Relaxed point defects in Ba3PtO4 (Cmm2)

Each is one defect in a periodic cell, named by the atoms that it adds and removes. Nearby atoms may have rearranged, and its site needn't be the most stable one. Unless it was free, the lattice is the bulk crystal's, which may come from another functional.

One interstitial Pt atom (Ba48O64Pt17, charge +2), loosely relaxed in r2SCAN:
129
Lattice="7.9798 0 7.9131 -7.9798 0 7.9131 3.9899 -19.0035 3.9565" pbc="T T T"
O -0.014 -2.054 1.761
O -2.124 -0.01 2.115
O 0.005 -6.73 3.932
Ba 0.01 -4.027 3.939
Ba 0.014 -0.078 3.973
Ba 3.988 -0.029 3.975
Pt -1.985 -2.117 5.795
Pt 1.994 -2.115 5.796
O -1.855 -0.005 5.77
O 2.073 -14.879 5.883
Ba 2.023 -12.205 5.889
O 2.003 -9.499 5.9
Ba -2 -6.771 5.923
Ba 1.995 -6.785 5.913
O -2.019 -4.139 5.885
O 1.997 -4.143 5.865
O 2.014 -0.007 5.912
Pt 2.026 -16.912 5.987
O 6.003 -14.886 6.023
Pt 5.977 -16.866 6.087
O 0.002 -2.126 6.116
O 3.981 -2.058 6.098
O -3.984 -1.908 6.072
O 4 -16.931 6.401
Ba 0.065 -14.942 7.788
O 0.021 -12.229 7.878
O 3.982 -12.217 7.897
Ba -0.002 -9.494 7.889
Ba 3.986 -9.496 7.893
O -0.004 -6.762 7.894
O 3.989 -6.784 7.887
O -4.002 -6.701 7.889
Ba -3.979 -3.95 7.901
Ba 0.003 -4.029 7.94
Ba 3.987 -4.038 7.869
Ba 7.374 -0.195 7.888
Ba -3.401 -0.084 7.91
Ba 0.119 -0.055 7.906
Ba 3.95 -14.901 8.012
O 0.016 -17.02 9.495
O 4 -2.105 9.62
Pt -1.994 -16.857 9.676
Pt 5.985 -16.91 9.744
Pt 2.016 -16.904 9.799
O -1.97 -14.876 9.751
O 5.988 -14.875 9.83
O 1.96 -14.872 9.904
Ba -1.992 -12.22 9.859
Ba 1.968 -12.201 9.889
Ba 6.004 -12.198 9.876
O -5.97 -9.484 9.875
O -2.002 -9.512 9.877
O 1.982 -9.511 9.884
O 5.987 -9.503 9.876
Ba -5.978 -6.779 9.872
Ba -2.005 -6.784 9.868
Ba 1.996 -6.795 9.876
Ba 5.979 -6.791 9.875
O -5.964 -4.094 9.879
O -2.053 -4.138 9.879
O 2.034 -4.14 9.899
O 5.989 -4.148 9.915
Pt -5.989 -2.078 9.882
Pt -1.992 -2.112 9.943
O -3.991 -1.824 9.887
O 2.015 -0.003 9.855
O -2.096 -18.966 9.996
O 0.013 -2.288 9.974
Pt 2.024 -2.11 9.954
Pt 5.968 -2.126 10.007
O -1.781 -0.008 9.98
O 4.007 -17.008 10.122
O 7.99 -16.882 10.061
Ba 7.884 -18.977 11.844
Pt -2.035 -18.069 11.833
Ba -3.998 -15.07 11.833
Ba 0.02 -15.081 11.837
Ba 4.004 -14.98 11.84
Ba 7.996 -14.96 11.84
O -3.959 -12.346 11.836
O -0.018 -12.344 11.848
O 7.98 -12.208 11.85
Ba -3.99 -9.504 11.848
Ba -0.007 -9.49 11.841
Ba 7.988 -9.482 11.848
O -3.992 -6.771 11.839
O -0.008 -6.792 11.846
Ba -4.005 -4.014 11.841
Ba 3.984 -4.018 11.844
Ba 0.025 -0.079 11.823
Ba 3.987 -0.063 11.825
O 3.997 -12.216 11.851
Ba 3.987 -9.477 11.853
O 3.981 -6.729 11.854
Ba 0.012 -4.063 11.893
O 4.018 -16.94 13.575
O 7.998 -16.856 13.635
O -2.12 -18.972 13.667
Pt -2.02 -2.128 13.676
O -2.084 -0.009 13.65
O 1.951 -14.873 13.798
Ba -1.997 -12.238 13.828
Ba 1.973 -12.205 13.797
Ba 5.999 -12.187 13.813
O -1.993 -9.528 13.813
O 1.982 -9.498 13.824
O 5.985 -9.489 13.831
Ba -2.011 -6.808 13.829
Ba 2.009 -6.793 13.834
O -2.012 -4.151 13.774
O 2.026 -4.09 13.807
Pt 1.997 -2.074 13.781
Pt 2.027 -16.902 13.904
O 5.995 -14.871 13.861
Pt 5.996 -16.907 13.953
O -0.015 -2.088 13.996
O 0.017 -17.097 14.056
Ba 3.956 -14.883 15.665
O 0.025 -12.248 15.811
O 3.981 -12.184 15.801
Ba -0.001 -9.493 15.817
Ba 3.995 -9.481 15.801
O 0.005 -6.761 15.798
Ba -0.01 -4.034 15.807
Ba 0.055 -14.96 15.871
O 3.999 -16.88 17.295
Pt 2.02 -16.904 17.697
O 2.054 -14.872 17.793
Ba 2.016 -12.202 17.796

One interstitial Pt atom (Ba48O64Pt17, charge +1, atomic moments summing to 0.9 μB), relaxed in r2SCAN:
129
Lattice="7.9798 0 7.9131 -7.9798 0 7.9131 3.9899 -19.0035 3.9565" pbc="T T T"
O -0.011 -1.971 1.792
Pt 1.996 -2.087 2.026
O 0.003 -6.733 3.937
Ba 0.014 -4.015 3.93
Ba 0.03 -0.043 3.941
O -1.829 -0.001 5.72
Pt -1.979 -2.111 5.764
Pt 2.002 -2.11 5.792
O 5.911 -18.974 5.931
O 2.057 -14.875 5.903
Ba 2.018 -12.23 5.91
O 2.003 -9.508 5.911
Ba -2.008 -6.77 5.918
Ba 1.998 -6.79 5.913
O -2.019 -4.137 5.872
O 2.005 -4.145 5.865
O 2.025 -0.005 5.907
Pt 2.012 -16.907 5.99
Pt 5.997 -16.864 6.008
O 6.014 -14.858 5.964
O -3.98 -1.917 6.043
O 0.007 -2.14 6.086
O 3.985 -2.075 6.111
O 4.004 -16.931 6.314
Ba 0.024 -14.99 7.859
O 0.011 -12.252 7.883
O 3.99 -12.21 7.896
Ba 0.001 -9.507 7.895
Ba 3.992 -9.5 7.896
O -0.003 -6.789 7.893
O 3.991 -6.776 7.894
O -3.995 -6.724 7.895
Ba -0.001 -4.041 7.887
Ba 3.993 -4.022 7.884
Ba -3.985 -3.934 7.886
Ba 7.268 -0.118 7.872
Ba -3.315 -0.049 7.882
Ba 0.133 -0.047 7.889
Ba 3.988 -14.934 7.975
O 0.007 -2.163 9.696
O 3.989 -2.106 9.666
O -3.98 -1.918 9.723
O 0.025 -17.121 9.799
Pt -1.988 -16.863 9.782
Pt 2.033 -16.892 9.762
Pt 5.983 -16.906 9.763
O -1.974 -14.858 9.829
O 5.984 -14.866 9.838
O 2.03 -0.008 9.847
O 1.977 -14.865 9.874
Ba -1.986 -12.232 9.882
Ba 1.975 -12.217 9.889
Ba 5.995 -12.203 9.879
O -5.974 -9.49 9.877
O -2 -9.506 9.884
O 1.987 -9.507 9.883
O 5.991 -9.491 9.875
Ba -5.984 -6.77 9.86
Ba -2.004 -6.779 9.864
Ba 1.995 -6.789 9.872
Ba 5.99 -6.775 9.87
O -5.976 -4.115 9.886
O -2.025 -4.14 9.911
O 2.004 -4.146 9.914
O 6.002 -4.139 9.91
O 7.982 -16.839 10.04
Pt -1.982 -2.111 10.012
Pt 2.002 -2.111 9.981
Pt 5.968 -2.112 10.013
O -1.811 -0.003 10.029
O 5.809 -0.002 10.045
O 4.008 -16.963 10.126
Ba 7.861 -18.963 11.845
Ba -3.981 -15.11 11.85
Ba 0.016 -15.102 11.844
Ba -0.005 -9.494 11.849
O -3.995 -6.764 11.846
O 3.984 -6.742 11.848
Ba -4.004 -4.011 11.842
Ba 0.014 -4.019 11.846
Ba 3.978 -4.011 11.846
Ba -4.01 -0.011 11.814
Ba 0.03 -0.045 11.831
Pt -2.035 -18.509 11.851
Ba 4 -14.975 11.85
Ba 7.992 -14.961 11.853
O -3.973 -12.322 11.853
O 0 -12.289 11.857
O 3.992 -12.209 11.855
O 7.978 -12.198 11.857
Ba -3.988 -9.502 11.855
Ba 3.99 -9.493 11.855
Ba 7.987 -9.487 11.851
O 0 -6.759 11.85
Ba 3.967 -0.018 11.864
O 4.006 -16.95 13.573
O -2.147 0 13.605
O 7.986 -16.8 13.699
Pt -2.018 -2.114 13.669
Pt 1.996 -2.09 13.746
O 0.028 -17.124 13.81
O 1.97 -14.865 13.838
Ba -1.989 -12.23 13.821
Ba 1.979 -12.211 13.815
Ba 5.988 -12.202 13.83
O -1.989 -9.505 13.824
O 1.983 -9.489 13.833
O 5.985 -9.489 13.835
Ba -1.993 -6.782 13.83
Ba 2.001 -6.768 13.837
O -1.989 -4.142 13.777
O 2.005 -4.117 13.802
Pt 2.03 -16.896 13.947
Pt 5.98 -16.911 13.932
O 5.977 -14.871 13.864
O -0.014 -1.987 13.967
Ba 3.986 -14.932 15.727
Ba 0.024 -14.99 15.841
O 0.011 -12.252 15.822
O 3.987 -12.196 15.816
Ba 0.002 -9.504 15.815
Ba 3.99 -9.495 15.803
O -0.001 -6.746 15.804
Ba 0.004 -3.963 15.8
O 4 -16.938 17.386
Pt 2.005 -16.899 17.698
O 5.904 -18.975 17.77
O 2.046 -14.868 17.798
Ba 2.015 -12.225 17.796

O in place of one Ba atom (Ba47O65Pt16, charge -2), loosely relaxed in r2SCAN:
128
Lattice="7.9798 0 7.9131 -7.9798 0 7.9131 3.9899 -19.0035 3.9565" pbc="T T T"
Ba 2.103 -6.833 2.096
O 0.009 -2.241 2.301
O 2.692 -9.5 2.708
Ba 0.001 -0.056 3.881
O 4.01 -12.592 3.982
Ba 0.148 -9.498 4.008
O 0.031 -6.782 3.983
O 4.009 -6.42 4.004
Ba 3.997 -15.118 4.077
Ba 0.019 -4.056 4.112
O -3.982 -1.938 5.514
O 3.997 -1.829 5.642
O -1.904 -0.009 5.704
Pt 2.003 -16.932 5.939
Ba 2.082 -12.163 5.888
Ba 5.903 -12.189 5.878
Ba 2.091 -6.865 5.888
Ba 5.897 -6.833 5.878
Pt -1.999 -2.098 5.909
Pt 2.005 -2.085 5.922
O 1.981 -14.887 5.976
O -1.991 -9.507 5.961
Ba -1.975 -6.819 5.987
O -2.035 -4.141 5.951
O 2.044 -4.129 5.96
O 5.953 -4.125 5.969
O 6.086 -9.511 6.063
O 1.868 -9.514 6.151
O 0.003 -2.212 6.265
O 4 -16.898 6.351
Ba -3.979 -0.006 7.654
Ba 0.012 -14.984 7.845
Ba 3.966 -9.51 7.819
Ba 7.872 -9.501 7.832
Ba 3.992 -4.004 7.838
Ba 0.007 -0.001 7.825
O 0.014 -12.292 7.939
O 7.955 -12.285 7.92
O 3.999 -12.235 7.934
Ba 0.009 -9.496 7.933
O 3.999 -6.763 7.937
O 0.004 -6.727 7.941
O 7.962 -6.746 7.917
Ba -3.983 -4.01 7.853
O -3.98 -6.774 7.959
Ba 3.996 -14.972 8.061
Ba -3.97 -9.506 8.1
Ba 0.009 -4.059 8.065
Ba 7.985 -4.07 8.058
O 0.02 -17.096 9.476
O 7.975 -17.085 9.481
O -3.981 -1.9 9.475
O 3.995 -1.924 9.483
O 9.62 -9.51 9.568
O -6.085 -0.017 9.634
O 6.081 -0.014 9.634
O 5.885 -19.001 9.656
O 1.915 0.002 9.653
O -1.797 -9.511 9.779
Pt -5.973 -2.095 9.846
Pt -1.987 -2.084 9.848
Pt -1.952 -16.94 9.863
Pt 1.995 -16.924 9.878
Pt 5.996 -16.919 9.881
Pt 9.948 -16.932 9.869
O -1.93 -14.896 9.904
O 1.957 -14.88 9.925
O 6.035 -14.873 9.928
O 9.922 -14.882 9.911
Ba 1.976 -12.198 9.904
Ba 6.019 -12.189 9.903
O 5.972 -9.507 9.931
Ba 1.99 -6.822 9.903
Ba 6.001 -6.828 9.904
O -5.928 -4.146 9.898
O -2.026 -4.13 9.897
O 2.038 -4.133 9.914
O 5.943 -4.142 9.911
Pt 2.006 -2.089 9.867
Pt 5.984 -2.097 9.863
Ba -2.069 -12.162 10.006
Ba 10.074 -12.182 10.019
O 2.029 -9.508 9.954
Ba -2.08 -6.856 10.01
O 3.996 -16.802 10.233
O 0.007 -2.181 10.255
Ba 7.98 -18.988 11.64
Ba -3.987 -0.002 11.624
Ba 4 -0.011 11.612
Ba -0.007 -15.004 11.805
Ba 7.997 -14.997 11.81
Ba 3.995 -4.022 11.795
Ba -3.978 -3.885 11.8
O 0 -12.248 11.898
O 4.001 -12.246 11.904
O 8.007 -12.233 11.901
Ba -0.119 -9.5 11.88
Ba 3.997 -9.51 11.901
O 0.003 -6.771 11.893
O 4.001 -6.746 11.903
Ba 3.991 -14.949 12.015
Ba -0.007 -4.041 12.025
O 0 -17.107 13.437
O 7.993 -17.065 13.46
O 2.105 -19 13.611
O -1.894 -0.002 13.595
O 1.927 -0.019 13.599
Pt -1.983 -16.939 13.842
Pt 1.984 -16.919 13.819
Pt 6.001 -16.915 13.827
O 2.008 -9.509 13.85
Pt -1.991 -2.083 13.837
Pt 2.015 -2.1 13.822
O -1.959 -14.895 13.88
O 1.942 -14.874 13.865
O 6.037 -14.871 13.868
Ba 1.964 -12.184 13.902
Ba 6.024 -12.194 13.9
Ba 1.983 -6.831 13.904
O 2.043 -4.145 13.867
O 3.993 -16.767 14.148
O 0.013 -2.193 14.195
Ba 4.001 -18.973 15.735
Ba -0.002 -14.978 15.759
O 3.995 -12.209 15.877
Ba 3.997 -14.949 15.961
O 3.998 -16.82 17.919
Ba 3.995 -18.998 19.67

O in place of one Ba atom (Ba47O65Pt16, charge -4), loosely relaxed in r2SCAN:
128
Lattice="7.9798 0 7.9131 -7.9798 0 7.9131 3.9899 -19.0035 3.9565" pbc="T T T"
Ba 2.068 -6.831 2.083
O -0.005 -2.209 2.335
Ba -0.01 -0.036 3.911
Ba 0.138 -9.494 3.97
O -0.018 -6.725 4.002
O 3.996 -6.412 3.984
Ba 3.972 -15.227 4.071
Ba 0.003 -4.053 4.125
O 3.858 -12.855 4.331
O -3.988 -1.969 5.516
O 3.982 -1.83 5.648
Ba 5.84 -12.14 5.826
Ba 2.03 -12.183 5.95
O -1.957 -9.487 5.909
Ba 2.093 -6.851 5.887
Ba 5.896 -6.843 5.891
Pt -2.007 -2.082 5.927
Pt 1.994 -2.06 5.939
Pt 5.97 -2.075 5.937
Pt 1.975 -16.952 5.992
Pt 5.992 -16.936 5.98
O 6.024 -14.898 6.007
O 1.947 -9.465 6.045
Ba -1.984 -6.837 6.035
O -2.028 -4.121 5.972
O 2.027 -4.094 5.968
O 5.947 -4.115 5.974
O 1.938 -14.923 6.054
O 6.077 -9.451 6.095
O -0.007 -2.111 6.298
O 3.984 -16.913 6.365
Ba 0.06 -9.526 7.845
Ba 3.997 -9.496 7.814
O 0.091 -6.653 7.834
Ba -0.021 -14.957 7.876
O -0.006 -12.288 7.927
O 7.858 -12.274 7.856
O 7.936 -6.683 7.894
Ba -3.996 -3.986 7.869
Ba 3.988 -4.015 7.852
Ba 3.995 -14.928 8.023
O 3.972 -12.215 7.989
O -3.986 -6.667 7.986
O 3.995 -6.723 7.956
Ba 7.972 -4.056 8.059
Ba 0.01 -4.026 8.052
Ba -3.93 -9.518 8.287
O 3.989 -1.901 9.504
O -3.995 -1.845 9.536
O -0.012 -17.018 9.557
O 7.984 -16.978 9.556
O -6.111 0.002 9.631
O 6.076 -0.022 9.625
O 2.034 -18.99 9.673
O 5.909 -18.97 9.669
O -1.469 -9.157 9.707
O 1.901 0 9.675
O 9.564 -9.314 9.758
Pt -2.001 -16.938 9.902
Pt 1.973 -16.897 9.905
Pt 5.997 -16.887 9.91
Pt 9.974 -16.923 9.898
O -2.029 -14.911 9.946
O 1.942 -14.859 9.94
O 10.001 -14.891 9.934
Ba 1.982 -12.149 9.934
Ba 6.051 -12.144 9.897
O 2.095 -9.498 9.916
O 5.925 -9.487 9.936
Ba 1.942 -6.854 9.894
Ba 6.012 -6.844 9.904
O -5.951 -4.109 9.912
O -2.044 -4.084 9.904
O 2.045 -4.128 9.919
O 5.94 -4.137 9.925
Pt -5.992 -2.067 9.865
Pt -1.999 -2.053 9.867
Pt 2.007 -2.083 9.885
Pt 5.974 -2.091 9.882
O 6.033 -14.848 9.952
Ba -2.008 -12.181 9.976
Ba -2.058 -6.768 10
O 3.984 -16.761 10.142
O 0 -2.24 10.211
O -3.792 -10.694 10.352
Ba -0.005 -18.995 11.638
Ba 7.974 -18.972 11.656
Ba 3.988 -18.931 11.797
Ba -0.035 -14.971 11.828
Ba 8.029 -14.939 11.812
Ba 3.989 -4.058 11.805
Ba -3.996 -3.882 11.805
Ba -0.002 -0.002 11.754
O -0.01 -12.248 11.913
O 3.969 -12.223 11.863
O 7.969 -12.23 11.948
Ba -0.183 -9.487 11.874
Ba 3.985 -9.502 11.938
O 0.026 -6.713 11.938
O 3.994 -6.739 11.907
Ba 3.988 -14.9 11.951
Ba -0.002 -4.043 12.036
O -0.015 -17.081 13.463
O 7.981 -17.028 13.465
O 2.104 -18.978 13.633
O -1.984 -0.004 13.583
O 2.001 -0.023 13.58
O 3.982 -16.749 13.845
O 1.937 -9.481 13.786
Pt 2.009 -2.095 13.828
Pt 1.953 -16.909 13.873
Pt 6.011 -16.921 13.879
O 1.918 -14.868 13.871
O 6.043 -14.882 13.88
Ba 5.978 -12.161 13.883
Ba 1.947 -12.147 13.926
Ba 1.995 -6.845 13.941
O 2.028 -4.138 13.884
O 0.001 -2.162 14.184
Ba -0.013 -18.962 15.624
Ba 7.984 -18.994 15.613
O 3.974 -12.343 15.641
Ba -0.006 -0.009 15.708
Ba 0.001 -14.91 15.782
Ba -0.009 -9.532 15.785
Ba 3.97 -14.972 15.855
O 3.987 -17.122 17.585
Ba 2.252 -12.065 18.044

O in place of one Pt atom (Ba48O65Pt15, charge -2), loosely relaxed in r2SCAN:
128
Lattice="7.9798 0 7.9131 -7.9798 0 7.9131 3.9899 -19.0035 3.9565" pbc="T T T"
Ba 2.001 -6.819 2.006
O 2.012 -4.309 1.995
O -0.017 -2.19 2.287
Ba 3.958 -9.483 3.944
O 3.973 -12.165 3.977
O -0.017 -6.802 3.986
O 3.986 -6.77 3.964
Ba 0.008 -4.009 4.094
Ba 4.085 -15.069 4.21
O 3.988 -1.869 5.462
O -3.993 -1.89 5.55
O -1.86 -0.022 5.668
O 1.838 -0.014 5.709
Pt 1.874 -16.961 5.916
O 1.911 -14.9 5.945
O -1.992 -9.524 5.948
O 1.987 -9.505 5.946
Ba 1.999 -6.768 5.944
O 2.052 -4.131 5.941
O 5.906 -4.106 5.917
Pt -2.006 -2.075 5.926
Pt 2.012 -2.076 5.898
O 5.983 -15.692 5.991
Ba 2.018 -12.266 5.952
O 5.977 -9.311 5.953
Ba -2.002 -6.777 5.954
Ba 5.971 -6.725 5.954
O -2.047 -4.137 5.954
O 3.815 -16.96 6.058
O 0.005 -2.231 6.271
Ba 4.001 -0.031 7.646
Ba 4.021 -18.943 7.724
Ba 4.054 -15.073 7.837
Ba -4.001 -4 7.838
Ba 3.991 -3.966 7.828
Ba -0.002 -15.082 7.856
O -0.004 -12.268 7.932
O 3.958 -12.155 7.937
Ba -3.979 -9.548 7.929
Ba 0.007 -9.545 7.935
O -3.972 -6.802 7.922
O 0.004 -6.806 7.921
O 7.987 -6.775 7.922
O 3.973 -6.736 7.941
Ba 3.951 -9.471 7.962
Ba 8.023 -9.475 7.964
Ba 0.001 -4.035 8.057
Ba 7.98 -4.03 8.068
O -0.014 -17.15 9.549
O 7.982 -17.134 9.458
O -3.982 -2.005 9.519
O 3.974 -1.923 9.497
O -1.921 -0.064 9.624
O 1.818 -0.038 9.701
O 5.991 -0.046 9.663
Ba 5.998 -12.295 9.847
Pt -5.988 -2.218 9.829
O -6.006 -0.239 9.751
Pt 1.966 -16.961 9.904
Pt 6.009 -16.954 9.866
Pt -2 -16.948 9.894
O 3.988 -16.715 9.896
O -1.935 -14.905 9.939
O 6.056 -14.912 9.861
O 9.896 -14.899 9.86
Ba 1.989 -12.32 9.908
Ba 9.966 -12.286 9.909
O -1.986 -9.519 9.91
O 2 -9.5 9.91
O 5.98 -9.519 9.896
O 9.976 -9.549 9.907
Ba -2.004 -6.781 9.911
Ba 2.013 -6.767 9.916
Ba 5.978 -6.773 9.923
O -2.027 -4.175 9.903
O 2.054 -4.151 9.903
O 5.931 -4.162 9.914
Pt -1.982 -2.129 9.858
Pt 1.995 -2.101 9.869
Pt 5.952 -2.112 9.868
O 1.902 -14.921 9.951
Ba -1.97 -12.276 9.965
O 0.006 -2.252 10.219
Ba 3.963 -0.001 11.625
Ba 3.983 -18.994 11.743
Ba -0.042 -18.974 11.753
Ba 7.99 -15.047 11.766
Ba -4.007 -3.967 11.767
Ba 3.989 -3.964 11.811
Ba -0.041 -0.046 11.826
Ba -3.929 -18.952 11.922
Ba -0.073 -15.106 11.933
Ba 4.003 -15.052 11.939
O 4.004 -12.272 11.868
O 7.972 -12.236 11.883
O 0.04 -12.148 11.879
Ba 4 -9.556 11.885
Ba 0.049 -9.467 11.854
Ba 7.971 -9.549 11.884
O 0.028 -6.758 11.877
O 3.995 -6.791 11.887
Ba -0.007 -4.027 12.035
O 7.892 -17.102 13.312
O 0.171 -17.039 13.579
O 1.857 -0.012 13.641
Pt 2.113 -16.973 13.778
Pt 5.975 -16.952 13.815
O 2.044 -14.914 13.839
Pt -2.016 -2.063 13.808
Pt 1.997 -2.077 13.844
O -1.787 -0.004 13.845
O 6.024 -14.902 13.851
O -1.928 -14.237 13.889
Ba 1.972 -12.28 13.864
Ba 5.997 -12.304 13.857
Ba -1.97 -11.89 13.861
O 2.009 -9.505 13.856
Ba 2.024 -6.772 13.877
O 2.047 -4.133 13.858
O -0.009 -2.236 14.176
O 4.062 -16.871 14.342
Ba -0.077 -18.96 15.446
Ba -0.031 -15.123 15.624
O 0.041 -12.156 15.84
O 4.013 -12.222 15.84
Ba 3.986 -14.994 16.002
Pt 1.982 -16.941 17.768
O 3.98 -16.781 18.147

O in place of one Pt atom (Ba48O65Pt15, charge -4), relaxed in r2SCAN:
128
Lattice="7.9798 0 7.9131 -7.9798 0 7.9131 3.9899 -19.0035 3.9565" pbc="T T T"
Ba 2 -6.812 2.009
O 2.003 -4.321 2.003
O 0.002 -2.158 2.302
O 3.929 -12.12 3.908
Ba 3.978 -9.497 3.95
O -0.018 -6.79 3.99
O 3.987 -6.755 3.955
Ba 0.016 -3.962 4.104
O -3.981 -1.908 5.53
O 3.978 -1.842 5.497
O -1.815 -0.016 5.658
O 3.907 -16.917 5.765
O 1.856 -0.019 5.818
Pt 1.952 -16.92 5.853
O 1.962 -14.874 5.895
Ba 2.03 -12.283 5.929
O 1.996 -9.487 5.941
Ba 2.001 -6.751 5.935
Ba 5.964 -6.708 5.941
O 2.054 -4.141 5.94
O 5.893 -4.093 5.923
Pt -1.993 -2.054 5.941
Pt 5.949 -2.039 5.926
Ba 5.991 -12.046 5.979
Ba -1.995 -6.775 5.951
O -2.042 -4.133 5.956
Pt 2.009 -2.065 5.957
O 0.004 -2.241 6.305
Ba 4.143 -18.778 7.678
O 5.979 -16.938 7.737
Ba 4.182 -15.174 7.721
Ba 0.038 -15.095 7.825
Ba -3.989 -3.988 7.827
Ba 3.986 -3.943 7.828
O 0.004 -12.236 7.907
O 3.992 -12.116 7.914
O 7.976 -12.111 7.915
Ba 0.005 -9.545 7.923
Ba 3.982 -9.479 7.939
Ba 7.985 -9.47 7.928
O -3.973 -6.803 7.912
O 0.004 -6.798 7.921
O 3.982 -6.73 7.936
Ba 7.978 -4.008 8.047
Ba 0.001 -4.022 8.075
O 0.015 -17.147 9.494
O -3.984 -1.992 9.508
O 3.985 -1.945 9.525
O -6.006 -0.276 9.615
O -1.941 -0.05 9.626
O 7.986 -17.057 9.653
O 1.864 -0.029 9.703
O 6.015 -0.025 9.655
Pt -1.958 -16.944 9.835
O -1.919 -14.895 9.825
Pt -5.987 -2.225 9.797
Pt -1.997 -2.112 9.844
Pt 1.974 -16.956 9.932
Pt 9.965 -16.916 9.922
O 3.971 -16.738 9.859
O 1.921 -14.912 9.94
O 9.925 -14.879 9.913
Ba -1.97 -12.284 9.937
Ba 2.025 -12.342 9.873
Ba 5.985 -12.309 9.854
Ba 9.932 -12.305 9.881
O -1.989 -9.51 9.887
O 2.013 -9.467 9.877
O 5.983 -9.483 9.902
O 9.954 -9.537 9.879
Ba -2.015 -6.775 9.911
Ba 2.01 -6.753 9.914
Ba 5.989 -6.761 9.921
O -2.031 -4.168 9.909
O 5.956 -4.152 9.909
O 2.046 -4.144 9.91
Pt 1.994 -2.086 9.886
Pt 5.988 -2.098 9.854
Pt 5.99 -16.926 10.047
O 6.011 -14.865 10.014
O -0.001 -2.221 10.219
Ba -0.036 -18.96 11.739
Ba 7.965 -18.974 11.654
Ba 3.993 -18.955 11.754
Ba -3.947 -18.932 11.845
Ba 7.974 -15.08 11.791
O 0.079 -12.109 11.805
Ba -4.018 -3.913 11.768
Ba 4.001 -3.941 11.795
Ba -0.064 -0.006 11.809
Ba -0.084 -15.062 11.861
Ba 4.003 -15.071 11.905
O 3.999 -12.23 11.873
O 7.966 -12.202 11.883
Ba 3.984 -9.561 11.876
Ba 0.025 -9.475 11.866
Ba 7.972 -9.542 11.885
O 3.996 -6.777 11.88
O 0.026 -6.744 11.861
Ba -3.887 -15.014 11.97
Ba -0.011 -4.001 12.024
O 7.917 -17.08 13.503
O 0.089 -16.989 13.482
O -1.936 -14.405 13.624
O 1.862 -0.013 13.612
Pt 2.04 -16.948 13.719
O 2.001 -14.902 13.784
Ba 1.938 -12.318 13.844
O 5.981 -9.511 13.849
O -2 -9.296 13.799
Pt 2.011 -2.066 13.834
Pt 5.962 -16.936 13.872
O 5.995 -14.886 13.901
Ba 5.987 -12.306 13.855
O 2.005 -9.493 13.851
Ba 2.013 -6.766 13.864
O 2.057 -4.132 13.855
O -0.005 -2.266 14.102
O 4.003 -16.882 14.261
Ba -0.198 -18.814 15.492
Ba 8.015 -18.997 15.569
Ba -0.186 -15.221 15.559
O 3.994 -12.214 15.819
Ba 3.992 -9.561 15.832
O 0 -6.753 15.822
Ba 3.948 -15.016 15.941
O 2.155 -18.992 17.709
O 4.019 -16.802 18.007
